Relaxed structures from a DFT study of SiO adsorbed on Ir(211)

They can include metastable forms and reference structures, such as a clean host or a free molecule. Learned potentials proposed many of the starting structures, and made any amorphous part.

A slab (Ir72OSi), relaxed in rev-vdW-DF2 with the first 36 atoms held:
74
Lattice="10.5678 0 0 -2.1136 10.3543 0 0 0 22.5" pbc="T T F"
Ir 9.511 0.863 6
Ir 7.397 2.589 6
Ir 5.284 4.314 6
Ir 3.17 6.04 6
Ir 1.057 7.766 6
Ir -1.057 9.492 6
Ir 3.523 0 6.788
Ir 1.409 1.726 6.788
Ir -0.705 3.451 6.788
Ir 7.75 5.177 6.788
Ir 5.636 6.903 6.788
Ir 3.523 8.629 6.788
Ir 5.988 0.863 7.575
Ir 3.875 2.589 7.575
Ir 1.761 4.314 7.575
Ir -0.352 6.04 7.575
Ir 8.102 7.766 7.575
Ir 5.988 9.492 7.575
Ir 0 0 8.363
Ir 8.454 1.726 8.363
Ir 6.341 3.451 8.363
Ir 4.227 5.177 8.363
Ir 2.114 6.903 8.363
Ir 0 8.629 8.363
Ir 2.466 0.863 9.151
Ir 0.352 2.589 9.151
Ir 8.806 4.314 9.151
Ir 6.693 6.04 9.151
Ir 4.579 7.766 9.151
Ir 2.466 9.492 9.151
Ir 7.045 0 9.938
Ir 4.932 1.726 9.938
Ir 2.818 3.451 9.938
Ir 0.705 5.177 9.938
Ir -1.409 6.903 9.938
Ir 7.045 8.629 9.938
Ir 9.508 0.836 10.689
Ir 7.385 2.574 10.709
Ir 5.259 4.306 10.689
Ir 3.15 6.024 10.717
Ir 1.042 7.747 10.72
Ir -1.068 9.469 10.717
Ir 1.393 1.701 11.454
Ir 9.833 3.426 11.48
Ir 7.731 5.143 11.48
Ir 5.615 6.883 11.454
Ir 3.498 8.601 11.463
Ir 1.387 10.325 11.463
Ir 5.984 0.858 12.249
Ir 3.885 2.589 12.258
Ir 1.766 4.318 12.254
Ir -0.371 6.017 12.279
Ir 8.105 7.771 12.254
Ir 5.987 9.502 12.258
Ir 0.007 0 13.134
Ir 8.485 1.709 13.089
Ir 6.317 3.479 13.089
Ir 4.225 5.184 13.134
Ir 2.109 6.905 13.141
Ir 0.002 8.625 13.141
Ir 2.446 0.842 13.779
Ir 0.376 2.576 13.781
Ir 6.675 6.061 13.781
Ir 4.563 7.743 13.779
Ir 2.46 9.485 13.794
Ir 8.803 4.311 13.899
Ir 4.882 1.688 14.531
Ir 2.776 3.385 14.503
Ir 0.687 5.107 14.511
Ir 9.093 6.872 14.511
Ir 6.988 8.574 14.503
Ir 4.905 10.298 14.531
Si 7.186 2.33 15.093
O 8.119 3.472 15.78

A slab (Ir72OSi), relaxed in rev-vdW-DF2 with the first 36 atoms held:
74
Lattice="10.5678 0 0 -2.1136 10.3543 0 0 0 22.5" pbc="T T F"
Ir 9.511 0.863 6
Ir 7.397 2.589 6
Ir 5.284 4.314 6
Ir 3.17 6.04 6
Ir 1.057 7.766 6
Ir -1.057 9.492 6
Ir 3.523 0 6.788
Ir 1.409 1.726 6.788
Ir -0.705 3.451 6.788
Ir 7.75 5.177 6.788
Ir 5.636 6.903 6.788
Ir 3.523 8.629 6.788
Ir 5.988 0.863 7.575
Ir 3.875 2.589 7.575
Ir 1.761 4.314 7.575
Ir -0.352 6.04 7.575
Ir 8.102 7.766 7.575
Ir 5.988 9.492 7.575
Ir 0 0 8.363
Ir 8.454 1.726 8.363
Ir 6.341 3.451 8.363
Ir 4.227 5.177 8.363
Ir 2.114 6.903 8.363
Ir 0 8.629 8.363
Ir 2.466 0.863 9.151
Ir 0.352 2.589 9.151
Ir 8.806 4.314 9.151
Ir 6.693 6.04 9.151
Ir 4.579 7.766 9.151
Ir 2.466 9.492 9.151
Ir 7.045 0 9.938
Ir 4.932 1.726 9.938
Ir 2.818 3.451 9.938
Ir 0.705 5.177 9.938
Ir -1.409 6.903 9.938
Ir 7.045 8.629 9.938
Ir 9.491 0.849 10.715
Ir 7.388 2.578 10.71
Ir 5.274 4.292 10.715
Ir 3.166 6.011 10.69
Ir 1.046 7.752 10.715
Ir -1.085 9.481 10.691
Ir 1.388 1.702 11.455
Ir 9.843 3.429 11.456
Ir 7.732 5.153 11.456
Ir 5.617 6.877 11.455
Ir 3.491 8.603 11.476
Ir 1.39 10.318 11.476
Ir -0.358 6.033 12.248
Ir 5.991 0.866 12.26
Ir 3.886 2.591 12.253
Ir 1.75 4.334 12.267
Ir 8.124 7.759 12.267
Ir 5.988 9.503 12.253
Ir -0.003 0.013 13.125
Ir 8.456 1.728 13.15
Ir 6.342 3.454 13.15
Ir 4.24 5.177 13.125
Ir 2.157 6.861 13.139
Ir -0.05 8.663 13.14
Ir 2.443 0.891 13.783
Ir 0.34 2.594 13.778
Ir 8.779 4.281 13.779
Ir 6.7 6.029 13.778
Ir 4.611 7.749 13.783
Ir 2.481 9.51 13.924
Ir 4.862 1.702 14.508
Ir 2.77 3.388 14.503
Ir 6.992 8.569 14.503
Ir 4.923 10.282 14.508
Ir 0.678 5.073 14.561
Ir 9.061 6.856 14.561
Si 1.151 7.881 15.015
O 0.261 6.793 15.917
